Relaxed structures: P21/m TiS3(001) on Fd-3m Si(100)

5 cells of TiS3(001) on 6 of Si(100), with [120] along [01-3]; the film is strained by +3.3% and +0.9% in the plane and −0.8% along its normal. The learned potential PET-MAD placed the film on the substrate, for up to three pairs of terminations. DFT then relaxed up to 6 Å on each side of the interface, with the rest of the substrate held and the rest of the film rigid, and the same atoms of each slab alone.

The interface (12 H, 90 S, 102 Si and 30 Ti atoms), relaxed in r2SCAN+rVV10:
234
Lattice="3.8403 7.6806 0 -7.6806 7.6806 0 0 0 61.44" pbc="T T F"
H -1.917 5.5 6.812
H 1.923 5.5 6.812
H -5.758 9.34 6.812
H -1.917 9.34 6.812
H 1.923 9.34 6.812
H -1.917 13.18 6.812
H -1.926 3.691 7.962
H -5.766 7.531 7.962
H -1.926 7.531 7.962
H 1.915 7.531 7.962
H -5.766 11.371 7.962
H -1.926 11.371 7.962
Si -1.92 2.223 8.186
Si -5.761 6.063 8.186
Si -1.92 6.063 8.186
Si 1.92 6.063 8.186
Si -5.761 9.904 8.186
Si -1.92 9.904 8.186
Si -0.001 1.896 9.477
Si -3.842 5.736 9.477
Si -0.001 5.736 9.477
Si -3.842 9.576 9.477
Si -0.001 9.576 9.477
Si -3.842 13.416 9.477
Si 0 3.818 10.833
Si -3.84 7.658 10.833
Si 0 7.658 10.833
Si -3.84 11.499 10.833
Si 0 11.499 10.833
Si -3.84 15.339 10.833
Si -1.921 3.842 12.189
Si 1.92 3.842 12.189
Si -5.761 7.683 12.189
Si -1.921 7.683 12.189
Si 1.92 7.683 12.189
Si -1.921 11.523 12.189
Si -1.92 1.92 13.544
Si -5.76 5.76 13.544
Si -1.92 5.76 13.544
Si 1.92 5.76 13.544
Si -5.76 9.601 13.544
Si -1.92 9.601 13.544
Si 0 1.92 14.902
Si -3.84 5.76 14.902
Si 0 5.76 14.902
Si -3.84 9.601 14.902
Si 0 9.601 14.902
Si -3.84 13.441 14.902
Si 0 0 16.259
Si -3.84 3.84 16.259
Si 0 3.84 16.259
Si -3.84 7.681 16.259
Si 0 7.681 16.259
Si -3.84 11.521 16.259
Si -1.92 3.84 17.617
Si 1.92 3.84 17.617
Si -5.76 7.681 17.617
Si -1.92 7.681 17.617
Si 1.92 7.681 17.617
Si -1.92 11.521 17.617
Si -1.92 1.92 18.975
Si -5.76 5.76 18.975
Si -1.92 5.76 18.975
Si 1.92 5.76 18.975
Si -5.76 9.601 18.975
Si -1.92 9.601 18.975
Si 0 1.92 20.333
Si -3.84 5.76 20.333
Si 0 5.76 20.333
Si -3.84 9.601 20.333
Si 0 9.601 20.333
Si -3.84 13.441 20.333
Si 0 0 21.691
Si -3.84 3.84 21.691
Si 0 3.84 21.691
Si -3.84 7.681 21.691
Si 0 7.681 21.691
Si -3.84 11.521 21.691
Si -1.92 3.84 23.048
Si 1.92 3.84 23.048
Si -5.76 7.681 23.048
Si -1.92 7.681 23.048
Si 1.92 7.681 23.048
Si -1.92 11.521 23.048
Si -1.92 1.92 24.406
Si -5.76 5.76 24.406
Si -1.92 5.76 24.406
Si 1.92 5.76 24.406
Si -5.76 9.601 24.406
Si -1.92 9.601 24.406
Si -0.004 1.923 25.729
Si -3.846 9.533 25.741
Si -3.83 5.786 25.784
Si 0.003 5.846 25.766
Si -0.009 9.591 25.816
Si -3.839 13.367 25.752
Si 0.047 3.89 27.013
Si 3.771 7.642 27.026
Si -3.798 3.873 27.13
Si -3.785 11.402 27.099
Si -3.889 7.687 27.202
Si -0.033 7.702 27.277
Si -1.811 3.848 28.395
Si -5.749 11.434 28.381
Si -5.907 7.642 28.458
Si -1.866 11.515 28.507
Si -2.025 7.698 28.646
Si 1.991 7.683 28.566
Si -6.457 9.575 29.646
Si -2.803 13.39 29.594
Si 2.448 5.622 29.676
Si -1.318 2.029 29.78
Si -2.021 5.66 29.843
Si -1.48 9.668 29.924
S 0.438 9.339 30.893
S -3.719 5.052 30.957
S -0.425 6.226 31.048
S -5.066 9.646 31.42
S -3.839 7.933 31.64
S 2.022 4.881 31.729
S -2.094 10.668 31.755
S -2.693 13.765 31.822
S -0.072 0.093 31.876
S -1.18 3.022 31.864
Ti 0.429 11.073 32.736
Ti -0.18 4.861 33.017
Ti -5.658 7.873 33.236
Ti 2.992 6.191 33.473
Ti -2.535 9.114 33.52
S -4.487 5.433 34.023
S -1.408 6.948 33.963
S 1.743 8.297 34.047
S 0.935 2.305 34.083
S -3.694 11.496 34.099
S -1.819 3.942 34.659
S -0.814 10.019 34.811
S 1.255 5.362 34.939
S -4.122 8.452 35.053
S -3.168 14.595 35.089
Ti -0.589 1.497 35.804
Ti -2.894 6.105 35.804
Ti 0.179 7.641 35.804
Ti -5.198 10.714 35.804
Ti -2.126 12.25 35.804
S 0.483 3.188 37.278
S -3.974 4.445 37.317
S -0.902 5.981 37.317
S -4.894 6.26 37.278
S 2.17 7.517 37.317
S -1.821 7.796 37.278
S -6.279 9.053 37.317
S 1.251 9.332 37.278
S -3.206 10.589 37.317
S -4.126 12.404 37.278
S -1.675 3.655 40.341
S 1.397 5.191 40.341
S -3.98 8.264 40.341
S -0.907 9.8 40.341
S -3.212 14.408 40.341
S -0.759 1.839 40.373
S -3.063 6.447 40.373
S 0.009 7.984 40.373
S -5.367 11.056 40.373
S -2.295 12.592 40.373
Ti 0.312 3.528 41.852
Ti -5.065 6.601 41.852
Ti -1.993 8.137 41.852
Ti 1.08 9.673 41.852
Ti -4.297 12.745 41.852
S -3.907 4.292 42.719
S -0.835 5.828 42.719
S 2.237 7.364 42.719
S -6.211 8.9 42.719
S -3.139 10.437 42.719
S -1.225 2.76 43.605
S 1.847 4.296 43.605
S -3.529 7.368 43.605
S -0.457 8.904 43.605
S -2.761 13.513 43.605
Ti -0.064 0.447 44.474
Ti -2.368 5.055 44.474
Ti 0.704 6.591 44.474
Ti -4.673 9.663 44.474
Ti -1.6 11.2 44.474
S 1.008 2.137 45.948
S -4.368 5.21 45.948
S -1.296 6.746 45.948
S 1.776 8.282 45.948
S -3.6 11.354 45.948
S -0.377 4.931 45.987
S 2.695 6.467 45.987
S -5.753 8.003 45.987
S -2.681 9.539 45.987
S 0.391 11.075 45.987
S -0.234 0.789 49.043
S -1.15 2.605 49.011
S 1.922 4.141 49.011
S -2.538 5.397 49.043
S 0.534 6.933 49.043
S -3.454 7.213 49.011
S -0.382 8.749 49.011
S -4.842 10.005 49.043
S -1.77 11.542 49.043
S -2.686 13.358 49.011
Ti 0.837 2.478 50.522
Ti -4.54 5.55 50.522
Ti -1.467 7.086 50.522
Ti 1.605 8.623 50.522
Ti -3.772 11.695 50.522
S -0.312 4.782 51.384
S 2.76 6.318 51.384
S -5.689 7.854 51.384
S -2.617 9.39 51.384
S 0.456 10.926 51.384
S -0.7 1.711 52.26
S -3.004 6.32 52.26
S 0.068 7.856 52.26
S -5.308 10.928 52.26
S -2.236 12.464 52.26
Ti -1.849 4.012 53.129
Ti 1.223 5.548 53.129
Ti -4.153 8.62 53.129
Ti -1.081 10.156 53.129
Ti -3.385 14.765 53.129
S 0.141 3.874 54.624
S -3.845 4.157 54.612
S -0.772 5.693 54.612
S -5.235 6.946 54.624
S 2.3 7.229 54.612
S -2.163 8.482 54.624
S -6.149 8.765 54.612
S 0.909 10.018 54.624
S -3.076 10.302 54.612
S -4.467 13.09 54.624

The strained slab of P21/m TiS3(001) alone (90 S and 30 Ti atoms), relaxed in r2SCAN+rVV10:
120
Lattice="3.8403 7.6806 0 -7.6806 7.6806 0 0 0 36" pbc="T T F"
S -1.29 2.838 6.533
S 1.782 4.375 6.533
S -2.203 4.659 6.532
S 0.869 6.196 6.532
S -3.594 7.447 6.533
S -7.579 7.732 6.532
S -0.522 8.983 6.533
S -4.507 9.268 6.532
S -1.435 10.804 6.532
S -2.826 13.591 6.533
Ti -0.211 4.517 8.025
Ti 2.861 6.054 8.025
Ti -5.587 7.59 8.025
Ti -2.515 9.126 8.025
Ti 0.557 10.662 8.025
S 0.945 2.208 8.887
S -4.432 5.281 8.887
S -1.36 6.817 8.887
S 1.713 8.353 8.887
S -3.664 11.425 8.887
S -1.747 3.749 9.78
S 1.326 5.285 9.78
S -4.051 8.357 9.78
S -0.978 9.893 9.78
S -3.283 14.502 9.78
Ti -0.591 1.438 10.64
Ti -2.896 6.046 10.64
Ti 0.177 7.582 10.64
Ti -5.2 10.655 10.64
Ti -2.127 12.191 10.64
S 0.481 3.128 12.114
S -4.896 6.2 12.114
S -1.823 7.737 12.114
S 1.249 9.273 12.114
S -4.128 12.345 12.114
S -3.976 4.386 12.153
S -0.904 5.922 12.153
S 2.168 7.458 12.153
S -6.281 8.994 12.153
S -3.208 10.53 12.153
S -0.761 1.78 15.209
S -1.677 3.596 15.177
S 1.395 5.132 15.177
S -3.065 6.388 15.209
S 0.007 7.924 15.209
S -3.982 8.204 15.177
S -0.909 9.74 15.177
S -5.369 10.997 15.209
S -2.297 12.533 15.209
S -3.214 14.349 15.177
Ti 0.31 3.469 16.688
Ti -5.067 6.541 16.688
Ti -1.995 8.077 16.688
Ti 1.078 9.614 16.688
Ti -4.299 12.686 16.688
S -3.909 4.233 17.555
S -0.837 5.769 17.555
S 2.236 7.305 17.555
S -6.213 8.841 17.555
S -3.141 10.377 17.555
S -1.227 2.701 18.442
S 1.845 4.237 18.442
S -3.531 7.309 18.442
S -0.459 8.845 18.442
S -2.763 13.453 18.442
Ti -0.066 0.387 19.31
Ti -2.37 4.996 19.31
Ti 0.702 6.532 19.31
Ti -4.675 9.604 19.31
Ti -1.602 11.14 19.31
S 1.006 2.078 20.784
S -0.379 4.871 20.823
S -4.37 5.15 20.784
S 2.693 6.407 20.823
S -1.298 6.686 20.784
S -5.755 7.944 20.823
S 1.774 8.222 20.784
S -2.683 9.48 20.823
S 0.389 11.016 20.823
S -3.602 11.295 20.784
S -1.152 2.546 23.847
S 1.92 4.082 23.847
S -3.456 7.154 23.847
S -0.384 8.69 23.847
S -2.688 13.298 23.847
S -0.236 0.729 23.879
S -2.54 5.338 23.879
S 0.532 6.874 23.879
S -4.844 9.946 23.879
S -1.772 11.482 23.879
Ti 0.835 2.419 25.358
Ti -4.542 5.491 25.358
Ti -1.469 7.027 25.358
Ti 1.603 8.563 25.358
Ti -3.774 11.635 25.358
S -0.314 4.722 26.221
S 2.758 6.258 26.221
S -5.691 7.794 26.221
S -2.619 9.331 26.221
S 0.454 10.867 26.221
S -0.702 1.652 27.096
S -3.006 6.261 27.096
S 0.066 7.797 27.096
S -5.31 10.869 27.096
S -2.238 12.405 27.096
Ti -1.851 3.952 27.965
Ti 1.221 5.488 27.965
Ti -4.155 8.561 27.965
Ti -1.083 10.097 27.965
Ti -3.387 14.705 27.965
S -3.846 4.098 29.448
S -0.774 5.634 29.448
S 2.298 7.17 29.448
S -6.151 8.706 29.448
S -3.078 10.242 29.448
S 0.139 3.814 29.461
S -5.237 6.887 29.461
S -2.165 8.423 29.461
S 0.907 9.959 29.461
S -4.469 13.031 29.461
